Relaxed structures from a DFT study of these cases:
- HfCl4 adsorbed on a full inhibitor layer of CF3COOH (bound by CF3COOH → C2O2F3* + ½ H2; 6.3 per nm²) on bare Ru(0001)
- the reaction [C2F3O2]* + HfCl4 → Cl* + [C2F3O2]HfCl3* at a full inhibitor layer of CF3COOH (bound by CF3COOH → C2O2F3* + ½ H2; 6.3 per nm²) on bare Ru(0001)
- the reaction HfCl4 → HfCl3* + Cl* at a full inhibitor layer of CF3COOH (bound by CF3COOH → C2O2F3* + ½ H2; 6.3 per nm²) on bare Ru(0001)
- HfCl4 adsorbed on a full inhibitor layer of CF3COOH (bound by CF3COOH → C2O2F3* + ½ H2; 6.3 per nm²), less one molecule per cell, on bare Ru(0001)
- the reaction HfCl4 → HfCl3* + Cl* at a full inhibitor layer of CF3COOH (bound by CF3COOH → C2O2F3* + ½ H2; 6.3 per nm²), less one molecule per cell, on bare Ru(0001)
- the reaction [C2F3O2]* + HfCl4 → Cl* + [C2F3O2]HfCl3* at a full inhibitor layer of CF3COOH (bound by CF3COOH → C2O2F3* + ½ H2; 6.3 per nm²), less one molecule per cell, on bare Ru(0001)

They can include metastable forms and reference structures, such as a clean host or a free molecule. Learned potentials proposed many of the starting structures, and made any amorphous part.

A slab (C20F30O20Ru100), relaxed in r2SCAN+rVV10 with the first 50 atoms held:
170
Lattice="13.485 0 0 -6.7425 11.6784 0 0 0 25" pbc="T T F"
Ru 0 1.557 6
Ru 2.697 1.557 6
Ru 5.394 1.557 6
Ru 8.091 1.557 6
Ru 10.788 1.557 6
Ru -1.349 3.893 6
Ru 1.348 3.893 6
Ru 4.045 3.893 6
Ru 6.742 3.893 6
Ru 9.439 3.893 6
Ru -2.697 6.229 6
Ru 0 6.229 6
Ru 2.697 6.229 6
Ru 5.394 6.229 6
Ru 8.091 6.229 6
Ru -4.046 8.564 6
Ru -1.349 8.564 6
Ru 1.348 8.564 6
Ru 4.045 8.564 6
Ru 6.742 8.564 6
Ru -5.394 10.9 6
Ru -2.697 10.9 6
Ru 0 10.9 6
Ru 2.697 10.9 6
Ru 5.394 10.9 6
Ru 1.348 0.779 8.126
Ru 4.045 0.779 8.126
Ru 6.742 0.779 8.126
Ru 9.439 0.779 8.126
Ru 12.136 0.779 8.126
Ru 0 3.114 8.126
Ru 2.697 3.114 8.126
Ru 5.394 3.114 8.126
Ru 8.091 3.114 8.126
Ru 10.788 3.114 8.126
Ru -1.349 5.45 8.126
Ru 1.348 5.45 8.126
Ru 4.045 5.45 8.126
Ru 6.742 5.45 8.126
Ru 9.439 5.45 8.126
Ru -2.697 7.786 8.126
Ru 0 7.786 8.126
Ru 2.697 7.786 8.126
Ru 5.394 7.786 8.126
Ru 8.091 7.786 8.126
Ru -4.046 10.121 8.126
Ru -1.349 10.121 8.126
Ru 1.348 10.121 8.126
Ru 4.045 10.121 8.126
Ru 6.742 10.121 8.126
Ru 1.344 3.895 10.24
Ru 9.436 3.897 10.239
Ru 4.041 8.561 10.247
Ru 5.399 10.892 10.239
Ru 0.007 1.558 10.253
Ru 2.702 1.557 10.265
Ru 5.397 1.553 10.275
Ru 8.093 1.555 10.265
Ru 10.782 1.555 10.251
Ru -1.349 3.893 10.251
Ru 4.044 3.889 10.261
Ru 6.741 3.895 10.261
Ru -2.697 6.228 10.258
Ru -0.005 6.236 10.251
Ru 2.694 6.229 10.254
Ru 5.399 6.218 10.254
Ru 8.09 6.225 10.266
Ru -4.052 8.564 10.26
Ru -1.346 8.561 10.252
Ru 1.35 8.563 10.263
Ru 6.748 8.57 10.255
Ru -5.395 10.903 10.269
Ru -2.707 10.908 10.258
Ru 0.004 10.907 10.257
Ru 2.696 10.898 10.257
Ru 1.333 0.782 12.312
Ru 4.057 0.793 12.322
Ru 6.772 0.785 12.324
Ru 9.485 0.752 12.306
Ru 12.143 0.819 12.251
Ru -0.043 3.09 12.265
Ru 2.637 3.143 12.307
Ru 5.365 3.112 12.311
Ru 8.101 3.105 12.294
Ru 10.811 3.079 12.259
Ru -1.359 5.436 12.292
Ru 1.328 5.444 12.279
Ru 9.474 5.427 12.309
Ru 4.05 5.465 12.289
Ru 6.751 5.458 12.32
Ru -2.699 7.801 12.286
Ru 0.004 7.807 12.315
Ru 2.726 7.766 12.301
Ru 5.401 7.805 12.252
Ru 8.071 7.774 12.302
Ru -4.021 10.1 12.31
Ru -1.349 10.149 12.256
Ru 1.333 10.11 12.3
Ru 4.057 10.119 12.285
Ru 6.744 10.141 12.321
O 8.129 2.914 14.344
O 1.256 5.294 14.333
O -2.715 7.949 14.347
O 4.07 10.246 14.346
O 1.189 0.644 14.386
O 9.805 0.573 14.392
O 4.101 1.003 14.386
O 7.012 0.957 14.404
O 5.141 3.003 14.374
O 2.263 3.288 14.398
O -1.511 5.265 14.359
O 9.727 5.262 14.391
O 6.876 5.63 14.406
O 4.08 5.657 14.353
O 2.998 7.627 14.388
O 7.924 7.621 14.373
O 0.117 8.003 14.406
O -3.778 9.925 14.39
O 1.207 9.969 14.368
O 6.871 10.338 14.403
C 7.646 1.909 14.919
C 4.552 2.041 14.927
C 1.657 4.258 14.915
C -2.627 5.156 14.923
C 7.467 6.594 14.939
C 3.642 6.688 14.916
C -3.148 8.977 14.918
C 0.724 8.958 14.939
C -6.007 11.293 14.945
C 3.673 11.285 14.917
F 11.515 0.982 16.423
C 7.909 1.868 16.44
C 1.309 4.18 16.424
C -2.548 4.734 16.412
C 4.024 6.848 16.408
C -2.696 9.158 16.392
C 4.144 11.475 16.383
C 4.37 2.133 16.462
F -1.798 3.624 16.47
C 7.716 6.562 16.466
C 0.969 8.927 16.469
F -2.09 10.349 16.456
C -5.721 11.2 16.468
F 4.608 8.037 16.554
F 9.203 2.081 16.66
F 0.738 3.007 16.684
F 9.019 6.812 16.676
F -1.816 8.212 16.702
F 2.268 9.167 16.681
F 5.007 10.525 16.708
F -4.419 11.376 16.657
F 3.095 1.965 16.784
F 0.474 5.153 16.752
F 4.877 5.9 16.769
F 4.771 3.31 16.918
F 9.753 4.452 16.922
F 7.422 10.013 16.948
F 7.57 0.696 16.954
F 7.403 5.397 16.997
F 0.652 7.755 16.991
F 5.072 1.168 17.061
F 7.233 2.831 17.062
F 7.033 7.519 17.087
F 0.288 9.881 17.096
F 0.388 0.469 17.156
F 2.4 4.31 17.177
F -1.981 5.678 17.156
F 2.971 6.786 17.213
F -3.664 9.116 17.292
F 3.18 11.468 17.288

A slab (C20F30O20Ru100), relaxed in r2SCAN+rVV10 with the first 50 atoms held:
170
Lattice="13.485 0 0 -6.7425 11.6784 0 0 0 25" pbc="T T F"
Ru 0 1.557 6
Ru 2.697 1.557 6
Ru 5.394 1.557 6
Ru 8.091 1.557 6
Ru 10.788 1.557 6
Ru -1.349 3.893 6
Ru 1.348 3.893 6
Ru 4.045 3.893 6
Ru 6.742 3.893 6
Ru 9.439 3.893 6
Ru -2.697 6.229 6
Ru 0 6.229 6
Ru 2.697 6.229 6
Ru 5.394 6.229 6
Ru 8.091 6.229 6
Ru -4.046 8.564 6
Ru -1.349 8.564 6
Ru 1.348 8.564 6
Ru 4.045 8.564 6
Ru 6.742 8.564 6
Ru -5.394 10.9 6
Ru -2.697 10.9 6
Ru 0 10.9 6
Ru 2.697 10.9 6
Ru 5.394 10.9 6
Ru 1.348 0.779 8.126
Ru 4.045 0.779 8.126
Ru 6.742 0.779 8.126
Ru 9.439 0.779 8.126
Ru 12.136 0.779 8.126
Ru 0 3.114 8.126
Ru 2.697 3.114 8.126
Ru 5.394 3.114 8.126
Ru 8.091 3.114 8.126
Ru 10.788 3.114 8.126
Ru -1.349 5.45 8.126
Ru 1.348 5.45 8.126
Ru 4.045 5.45 8.126
Ru 6.742 5.45 8.126
Ru 9.439 5.45 8.126
Ru -2.697 7.786 8.126
Ru 0 7.786 8.126
Ru 2.697 7.786 8.126
Ru 5.394 7.786 8.126
Ru 8.091 7.786 8.126
Ru -4.046 10.121 8.126
Ru -1.349 10.121 8.126
Ru 1.348 10.121 8.126
Ru 4.045 10.121 8.126
Ru 6.742 10.121 8.126
Ru 2.694 1.557 10.248
Ru 10.794 1.555 10.244
Ru -1.343 3.88 10.249
Ru 9.438 3.89 10.25
Ru -2.7 6.224 10.242
Ru 0.007 6.231 10.248
Ru -4.047 8.563 10.245
Ru -1.347 8.562 10.238
Ru 6.735 8.564 10.249
Ru 0.007 1.561 10.268
Ru 5.399 1.559 10.265
Ru 8.081 1.555 10.256
Ru 1.342 3.894 10.269
Ru 4.043 3.901 10.263
Ru 6.74 3.895 10.266
Ru 2.698 6.229 10.27
Ru 5.397 6.222 10.277
Ru 8.091 6.222 10.263
Ru 1.346 8.566 10.252
Ru 4.038 8.562 10.268
Ru -5.389 10.901 10.261
Ru -2.698 10.9 10.252
Ru -0.002 10.91 10.252
Ru 2.696 10.896 10.251
Ru 5.398 10.894 10.259
Ru 9.433 0.781 12.248
Ru -1.333 5.477 12.247
Ru 4.055 0.745 12.265
Ru 1.36 0.75 12.319
Ru 6.75 0.779 12.339
Ru 12.112 0.778 12.296
Ru 0.006 3.13 12.331
Ru 2.718 3.095 12.289
Ru 5.367 3.121 12.312
Ru 8.087 3.096 12.289
Ru 10.784 3.112 12.283
Ru 1.33 5.448 12.32
Ru 9.484 5.423 12.294
Ru 4.049 5.473 12.315
Ru 6.778 5.46 12.337
Ru -2.686 7.788 12.272
Ru -0.028 7.776 12.259
Ru 2.636 7.816 12.322
Ru 5.362 7.784 12.31
Ru 8.08 7.776 12.275
Ru -4.006 10.097 12.3
Ru -1.327 10.134 12.261
Ru 1.33 10.123 12.293
Ru 4.053 10.143 12.306
Ru 6.765 10.119 12.286
O 2.914 2.883 14.336
O 8.051 2.936 14.341
O 10.792 3.271 14.347
O 8.084 7.651 14.317
O -2.604 7.982 14.32
O 6.924 10.214 14.325
O 1.291 0.495 14.399
O 11.842 0.7 14.366
O 7.049 0.924 14.435
O 5.152 2.984 14.41
O 0.142 3.303 14.416
O 1.208 5.285 14.404
O 9.8 5.285 14.372
O 4.093 5.675 14.376
O 5.146 7.669 14.383
O 2.329 7.992 14.42
O -3.703 9.951 14.394
O 1.234 9.95 14.358
O 4.04 10.391 14.392
O 7.059 5.653 14.451
C 7.543 1.955 14.942
C 4.024 2.756 14.907
C 10.435 4.336 14.897
C 7.676 6.634 14.926
C 4.573 6.694 14.928
C 1.725 8.961 14.947
C -2.964 9.053 14.865
C -6.005 11.175 14.913
C 4.448 11.457 14.914
C 0.759 4.249 14.959
F -1.19 10.238 15.505
C -2.113 9.422 16.087
F 4.803 1.014 16.228
F -1.757 5.735 16.194
C 3.988 2.08 16.306
C -2.463 4.594 16.308
F 2.62 11.648 16.304
C 10.71 0.036 16.362
C 8.037 6.672 16.434
C 7.576 2.142 16.48
C 1.075 4.15 16.48
C 4.478 6.7 16.47
C 1.523 8.886 16.488
C -6.071 11.093 16.457
F 2.774 1.637 16.583
F -1.64 3.614 16.64
F 2.402 4.226 16.634
F 9.326 7.034 16.563
F -1.503 8.364 16.594
F 11.057 1.236 16.785
F 6.773 3.153 16.801
F 0.952 7.718 16.785
F 6.709 10.031 16.823
F 0.088 0.512 16.943
F 8.814 2.491 16.856
F 5.227 5.694 16.948
F 3.23 6.5 16.868
F 0.669 3.011 17.009
F 7.844 5.5 17.009
F 4.908 7.844 16.978
F 0.764 9.867 16.954
F -4.866 10.985 16.995
F 7.328 7.59 17.078
F 2.693 8.962 17.111
F -2.688 10.083 17.065
F 7.213 1.063 17.153
F 0.545 5.164 17.162
F 4.383 10.814 17.236
F 4.394 2.856 17.3
F 10.149 4.73 17.288

A slab (C20Cl4F30HfO20Ru100), relaxed in r2SCAN+rVV10 with the first 50 atoms held:
175
Lattice="13.485 0 0 -6.7425 11.6784 0 0 0 30" pbc="T T F"
Ru 0 1.557 6
Ru 2.697 1.557 6
Ru 5.394 1.557 6
Ru 8.091 1.557 6
Ru 10.788 1.557 6
Ru -1.349 3.893 6
Ru 1.348 3.893 6
Ru 4.045 3.893 6
Ru 6.742 3.893 6
Ru 9.439 3.893 6
Ru -2.697 6.229 6
Ru 0 6.229 6
Ru 2.697 6.229 6
Ru 5.394 6.229 6
Ru 8.091 6.229 6
Ru -4.046 8.564 6
Ru -1.349 8.564 6
Ru 1.348 8.564 6
Ru 4.045 8.564 6
Ru 6.742 8.564 6
Ru -5.394 10.9 6
Ru -2.697 10.9 6
Ru 0 10.9 6
Ru 2.697 10.9 6
Ru 5.394 10.9 6
Ru 1.348 0.779 8.126
Ru 4.045 0.779 8.126
Ru 6.742 0.779 8.126
Ru 9.439 0.779 8.126
Ru 12.136 0.779 8.126
Ru 0 3.114 8.126
Ru 2.697 3.114 8.126
Ru 5.394 3.114 8.126
Ru 8.091 3.114 8.126
Ru 10.788 3.114 8.126
Ru -1.349 5.45 8.126
Ru 1.348 5.45 8.126
Ru 4.045 5.45 8.126
Ru 6.742 5.45 8.126
Ru 9.439 5.45 8.126
Ru -2.697 7.786 8.126
Ru 0 7.786 8.126
Ru 2.697 7.786 8.126
Ru 5.394 7.786 8.126
Ru 8.091 7.786 8.126
Ru -4.046 10.121 8.126
Ru -1.349 10.121 8.126
Ru 1.348 10.121 8.126
Ru 4.045 10.121 8.126
Ru 6.742 10.121 8.126
Ru 0.012 1.549 10.248
Ru 10.785 1.555 10.25
Ru -1.338 3.88 10.248
Ru 9.444 3.893 10.238
Ru -2.703 6.231 10.241
Ru -1.353 8.562 10.238
Ru 2.699 1.559 10.261
Ru 5.401 1.561 10.266
Ru 8.092 1.556 10.262
Ru 1.35 3.889 10.26
Ru 4.044 3.904 10.266
Ru 6.745 3.894 10.26
Ru 0.007 6.222 10.251
Ru 2.697 6.231 10.269
Ru 5.393 6.223 10.276
Ru 8.079 6.226 10.256
Ru -4.055 8.566 10.252
Ru 1.347 8.566 10.257
Ru 4.038 8.558 10.263
Ru 6.735 8.573 10.261
Ru -5.391 10.893 10.271
Ru -2.705 10.899 10.258
Ru 0.002 10.913 10.252
Ru 2.692 10.9 10.256
Ru 5.398 10.89 10.252
Ru 12.142 0.805 12.245
Ru 1.352 0.761 12.305
Ru 4.054 0.764 12.274
Ru 6.773 0.816 12.322
Ru 9.483 0.765 12.299
Ru 0.017 3.087 12.304
Ru 2.73 3.107 12.306
Ru 5.377 3.137 12.304
Ru 8.117 3.114 12.288
Ru 10.818 3.082 12.257
Ru -1.382 5.399 12.272
Ru 1.327 5.428 12.309
Ru 6.761 5.449 12.324
Ru 9.451 5.45 12.274
Ru 4.036 5.484 12.325
Ru -2.666 7.783 12.269
Ru -0.056 7.777 12.268
Ru 2.628 7.813 12.32
Ru 5.358 7.787 12.307
Ru 8.072 7.769 12.284
Ru -4.019 10.095 12.315
Ru -1.337 10.124 12.253
Ru 1.336 10.128 12.292
Ru 4.049 10.134 12.29
Ru 6.743 10.142 12.333
O 8.141 2.987 14.347
O -1.726 4.887 14.338
O 7.992 7.601 14.328
Cl -1.376 7.788 14.326
O 1.261 0.625 14.382
O 9.864 0.682 14.38
O 6.99 1.054 14.416
O 2.964 3.033 14.393
O 0.215 3.175 14.366
O 5.207 3.161 14.393
O 1.147 5.231 14.369
O 9.588 5.407 14.358
O 6.91 5.621 14.433
O 4.016 5.739 14.418
O 5.099 7.709 14.371
O 2.201 7.964 14.433
O -3.942 9.75 14.437
O 1.29 10.007 14.374
O 4.082 10.326 14.363
O 6.835 10.378 14.464
F -1.139 10.61 14.608
F 4.082 0.45 14.792
C 7.605 2.014 14.93
C 4.087 3.056 14.945
C 0.687 4.197 14.914
C -2.83 5.054 14.9
C 7.487 6.619 14.916
C 4.448 6.795 14.934
C 1.596 8.933 14.945
C 3.719 11.389 14.91
C -6.011 11.326 14.964
C -3.224 9.906 15.419
C -2.163 11.005 15.385
C 10.605 4.799 16.418
C 7.564 6.78 16.447
C 4.123 7.041 16.433
C 1.065 8.801 16.416
C 4.109 11.558 16.395
C 7.809 2.03 16.464
C 4.125 2.85 16.479
C 0.718 4.227 16.456
O -3.278 9.248 16.504
C -5.727 11.346 16.495
F 11.368 1.097 16.571
F 0.539 7.595 16.603
F 0.101 9.699 16.631
F -1.727 11.295 16.575
F 2.303 0.008 16.676
F 9.114 2.112 16.722
F 11.326 3.732 16.735
F 2.869 6.706 16.691
F 4.301 8.326 16.716
F 5.026 10.663 16.749
F 5.081 1.977 16.785
F 9.367 4.603 16.834
F 8.862 7.11 16.792
F 6.828 7.823 16.809
F 2.986 2.35 16.939
F 1.937 4.518 16.891
F -0.085 5.189 16.912
F 7.344 0.927 17.042
F 0.344 3.066 16.98
F 7.235 3.101 17.011
F 4.406 3.984 17.108
F 7.227 5.72 17.133
F -2.4 5.874 17.066
F 7.606 10.134 17.067
F 0.29 0.539 17.16
F 3.057 11.4 17.196
F 4.888 6.33 17.257
F 1.996 9.018 17.337
Hf -3.623 8.86 18.465
Cl -1.706 7.846 19.181
Cl -3.447 10.912 19.461
Cl 8.134 7.908 19.672

A slab (C20Cl4F30HfO20Ru100), relaxed in r2SCAN+rVV10 with the first 50 atoms held:
175
Lattice="13.485 0 0 -6.7425 11.6784 0 0 0 30" pbc="T T F"
Ru 0 1.557 6
Ru 2.697 1.557 6
Ru 5.394 1.557 6
Ru 8.091 1.557 6
Ru 10.788 1.557 6
Ru -1.349 3.893 6
Ru 1.348 3.893 6
Ru 4.045 3.893 6
Ru 6.742 3.893 6
Ru 9.439 3.893 6
Ru -2.697 6.229 6
Ru 0 6.229 6
Ru 2.697 6.229 6
Ru 5.394 6.229 6
Ru 8.091 6.229 6
Ru -4.046 8.564 6
Ru -1.349 8.564 6
Ru 1.348 8.564 6
Ru 4.045 8.564 6
Ru 6.742 8.564 6
Ru -5.394 10.9 6
Ru -2.697 10.9 6
Ru 0 10.9 6
Ru 2.697 10.9 6
Ru 5.394 10.9 6
Ru 1.348 0.779 8.126
Ru 4.045 0.779 8.126
Ru 6.742 0.779 8.126
Ru 9.439 0.779 8.126
Ru 12.136 0.779 8.126
Ru 0 3.114 8.126
Ru 2.697 3.114 8.126
Ru 5.394 3.114 8.126
Ru 8.091 3.114 8.126
Ru 10.788 3.114 8.126
Ru -1.349 5.45 8.126
Ru 1.348 5.45 8.126
Ru 4.045 5.45 8.126
Ru 6.742 5.45 8.126
Ru 9.439 5.45 8.126
Ru -2.697 7.786 8.126
Ru 0 7.786 8.126
Ru 2.697 7.786 8.126
Ru 5.394 7.786 8.126
Ru 8.091 7.786 8.126
Ru -4.046 10.121 8.126
Ru -1.349 10.121 8.126
Ru 1.348 10.121 8.126
Ru 4.045 10.121 8.126
Ru 6.742 10.121 8.126
Ru 10.796 1.557 10.248
Ru -2.71 6.227 10.235
Ru 0.022 6.226 10.237
Ru -4.055 8.567 10.248
Ru -1.351 8.569 10.234
Ru 0.002 10.906 10.245
Ru 2.699 10.898 10.25
Ru 0.006 1.555 10.265
Ru 2.695 1.559 10.259
Ru 5.396 1.557 10.258
Ru 8.085 1.556 10.251
Ru -1.344 3.876 10.257
Ru 1.348 3.889 10.27
Ru 4.04 3.9 10.265
Ru 6.741 3.89 10.256
Ru 9.441 3.891 10.252
Ru 2.7 6.232 10.27
Ru 5.396 6.224 10.27
Ru 8.09 6.225 10.262
Ru 1.355 8.572 10.253
Ru 4.043 8.562 10.266
Ru 6.739 8.571 10.264
Ru -5.392 10.896 10.275
Ru -2.704 10.898 10.255
Ru 5.405 10.893 10.272
Ru 9.437 0.786 12.246
Ru -1.34 5.484 12.239
Ru -0.033 7.776 12.249
Ru 1.356 0.763 12.307
Ru 4.047 0.752 12.265
Ru 6.756 0.789 12.303
Ru 12.109 0.784 12.305
Ru 0.005 3.122 12.315
Ru 2.72 3.099 12.31
Ru 5.367 3.122 12.299
Ru 8.085 3.094 12.283
Ru 10.784 3.118 12.294
Ru 1.345 5.433 12.312
Ru 6.763 5.443 12.309
Ru 9.464 5.42 12.294
Ru 4.046 5.479 12.315
Ru -2.679 7.769 12.254
Ru 2.641 7.82 12.321
Ru 5.364 7.782 12.305
Ru 8.083 7.757 12.29
Ru -4.011 10.087 12.308
Ru -1.332 10.129 12.257
Ru 1.35 10.138 12.289
Ru 4.054 10.146 12.301
Ru 6.764 10.125 12.332
Cl -1.337 7.089 14.196
O 8.052 7.526 14.344
O 1.328 0.576 14.385
O 11.827 0.708 14.393
O 6.97 0.925 14.403
O 8.029 2.91 14.351
O 2.947 2.988 14.407
O 5.19 3.095 14.388
O 0.098 3.295 14.385
O 10.787 3.299 14.367
O 1.209 5.255 14.393
O 9.672 5.251 14.385
O 6.944 5.561 14.415
O 4.054 5.706 14.399
O 5.135 7.68 14.373
O 2.294 7.993 14.434
O -3.906 9.635 14.412
O 1.334 10.012 14.365
O 4.055 10.382 14.38
O 6.941 10.3 14.462
F -1.129 10.321 14.6
F 4.193 0.286 14.775
C 7.539 1.909 14.925
C 4.075 2.982 14.948
C 0.685 4.254 14.938
C 10.297 4.303 14.921
C 7.539 6.54 14.913
C 4.484 6.758 14.924
C 4.51 11.411 14.932
C 1.691 8.963 14.95
C -5.917 11.261 14.959
C -3.21 9.767 15.412
C -2.126 10.831 15.383
C 7.814 1.894 16.444
C 10.567 4.472 16.433
C 7.6 6.649 16.449
C 4.154 6.969 16.422
C 1.162 8.826 16.424
C 4.145 2.737 16.477
C 0.778 4.215 16.482
F 0.482 7.675 16.514
O -3.256 9.065 16.466
C -5.634 11.265 16.487
C 4.325 11.45 16.466
F 9.148 1.959 16.588
F -2.366 5.684 16.61
F -1.661 11.117 16.558
F 5.091 1.83 16.73
F 2.889 6.657 16.654
F 4.369 8.237 16.748
F 0.313 9.817 16.685
F -4.339 11.572 16.688
F 8.9 6.936 16.841
F 6.88 7.693 16.835
F 3.054 11.149 16.759
F 11.392 3.548 16.885
F 2.019 4.464 16.877
F 7.39 0.791 17.04
F 11.366 0.953 16.978
F 3.008 2.257 16.959
F 0.41 3.034 16.961
F 7.294 2.957 17.05
F 0.005 5.163 17.021
F 5.105 10.535 17.05
F 0.391 0.479 17.135
F 4.476 3.844 17.13
F 7.236 5.569 17.083
F 7.667 10.056 17.053
F 9.455 4.436 17.164
F 4.893 6.209 17.228
F 2.075 8.856 17.381
Hf -3.611 8.615 18.42
Cl -1.84 7.339 19.093
Cl -3.159 10.63 19.417
Cl 8.053 7.92 19.665

A slab (C20F30O20Ru100), relaxed in r2SCAN+rVV10 with the first 50 atoms held:
170
Lattice="13.485 0 0 -6.7425 11.6784 0 0 0 25" pbc="T T F"
Ru 0 1.557 6
Ru 2.697 1.557 6
Ru 5.394 1.557 6
Ru 8.091 1.557 6
Ru 10.788 1.557 6
Ru -1.349 3.893 6
Ru 1.348 3.893 6
Ru 4.045 3.893 6
Ru 6.742 3.893 6
Ru 9.439 3.893 6
Ru -2.697 6.229 6
Ru 0 6.229 6
Ru 2.697 6.229 6
Ru 5.394 6.229 6
Ru 8.091 6.229 6
Ru -4.046 8.564 6
Ru -1.349 8.564 6
Ru 1.348 8.564 6
Ru 4.045 8.564 6
Ru 6.742 8.564 6
Ru -5.394 10.9 6
Ru -2.697 10.9 6
Ru 0 10.9 6
Ru 2.697 10.9 6
Ru 5.394 10.9 6
Ru 1.348 0.779 8.126
Ru 4.045 0.779 8.126
Ru 6.742 0.779 8.126
Ru 9.439 0.779 8.126
Ru 12.136 0.779 8.126
Ru 0 3.114 8.126
Ru 2.697 3.114 8.126
Ru 5.394 3.114 8.126
Ru 8.091 3.114 8.126
Ru 10.788 3.114 8.126
Ru -1.349 5.45 8.126
Ru 1.348 5.45 8.126
Ru 4.045 5.45 8.126
Ru 6.742 5.45 8.126
Ru 9.439 5.45 8.126
Ru -2.697 7.786 8.126
Ru 0 7.786 8.126
Ru 2.697 7.786 8.126
Ru 5.394 7.786 8.126
Ru 8.091 7.786 8.126
Ru -4.046 10.121 8.126
Ru -1.349 10.121 8.126
Ru 1.348 10.121 8.126
Ru 4.045 10.121 8.126
Ru 6.742 10.121 8.126
Ru 2.693 1.559 10.248
Ru 10.794 1.555 10.244
Ru -1.342 3.879 10.249
Ru 9.437 3.89 10.25
Ru -2.701 6.224 10.241
Ru 0.007 6.23 10.247
Ru -4.047 8.564 10.245
Ru -1.347 8.564 10.237
Ru 6.735 8.564 10.25
Ru 0.006 1.561 10.268
Ru 5.4 1.559 10.266
Ru 8.081 1.556 10.255
Ru 1.342 3.893 10.269
Ru 4.043 3.901 10.264
Ru 6.74 3.895 10.267
Ru 2.699 6.229 10.27
Ru 5.397 6.222 10.277
Ru 8.091 6.222 10.263
Ru 1.347 8.566 10.254
Ru 4.038 8.562 10.269
Ru -5.389 10.901 10.262
Ru -2.698 10.899 10.251
Ru -0.002 10.91 10.251
Ru 2.695 10.896 10.252
Ru 5.398 10.894 10.26
Ru 9.433 0.782 12.248
Ru -1.334 5.476 12.246
Ru 4.055 0.746 12.265
Ru 1.362 0.751 12.318
Ru 6.75 0.779 12.339
Ru 12.113 0.776 12.296
Ru 0.005 3.13 12.332
Ru 2.717 3.096 12.289
Ru 5.366 3.121 12.313
Ru 8.086 3.096 12.29
Ru 10.783 3.111 12.283
Ru 1.329 5.449 12.319
Ru 9.483 5.422 12.293
Ru 4.049 5.474 12.316
Ru 6.778 5.461 12.339
Ru -2.683 7.788 12.269
Ru -0.028 7.777 12.257
Ru 2.636 7.817 12.322
Ru 5.363 7.785 12.31
Ru 8.082 7.776 12.275
Ru -4.004 10.097 12.303
Ru -1.329 10.137 12.258
Ru 1.326 10.122 12.293
Ru 4.052 10.143 12.306
Ru 6.766 10.119 12.289
O 2.91 2.893 14.338
O 8.046 2.935 14.342
O 10.789 3.267 14.348
O 8.09 7.653 14.315
O -2.578 7.981 14.315
O 6.93 10.219 14.331
O 1.299 0.5 14.396
O 11.843 0.697 14.365
O 7.043 0.923 14.437
O 5.148 2.981 14.411
O 0.137 3.307 14.417
O 1.196 5.293 14.401
O 9.8 5.283 14.37
O 4.093 5.679 14.378
O 5.148 7.671 14.383
O 2.331 7.993 14.42
O -3.688 9.943 14.399
O 1.195 9.929 14.358
O 4.031 10.393 14.392
O 7.061 5.656 14.455
C 7.536 1.955 14.943
C 4.019 2.765 14.91
C 10.43 4.332 14.897
C 7.679 6.638 14.928
C 4.575 6.697 14.93
C -2.951 9.043 14.87
C 1.711 8.951 14.947
C -6.002 11.184 14.913
C 4.444 11.457 14.913
C 0.748 4.258 14.959
F -1.249 10.287 15.627
C -2.14 9.394 16.128
F -1.775 5.733 16.203
F 4.786 1.038 16.263
C 3.978 2.108 16.32
C -2.477 4.59 16.311
F 2.612 11.651 16.295
C 10.702 0.044 16.358
C 8.042 6.687 16.435
C 7.568 2.143 16.481
C 1.061 4.168 16.481
C 4.489 6.702 16.472
C 1.529 8.883 16.489
C -6.076 11.123 16.457
F 2.76 1.677 16.597
F -1.653 3.614 16.648
F 2.387 4.25 16.633
F 9.337 7.033 16.556
F -1.488 8.34 16.591
F 11.043 1.248 16.773
F 6.765 3.155 16.801
F 0.97 7.715 16.805
F 6.712 10.06 16.837
F 0.066 0.544 16.921
F 8.805 2.49 16.859
F 5.239 5.694 16.944
F 3.244 6.505 16.88
F 0.658 3.032 17.018
F 7.834 5.526 17.026
F 4.926 7.844 16.979
F 0.773 9.864 16.96
F -4.874 11.04 17.005
F 7.349 7.626 17.066
F 2.711 8.969 17.091
F -2.783 9.958 17.127
F 7.202 1.064 17.154
F 0.527 5.184 17.156
F 4.376 10.831 17.24
F 4.383 2.899 17.303
F 10.126 4.721 17.285
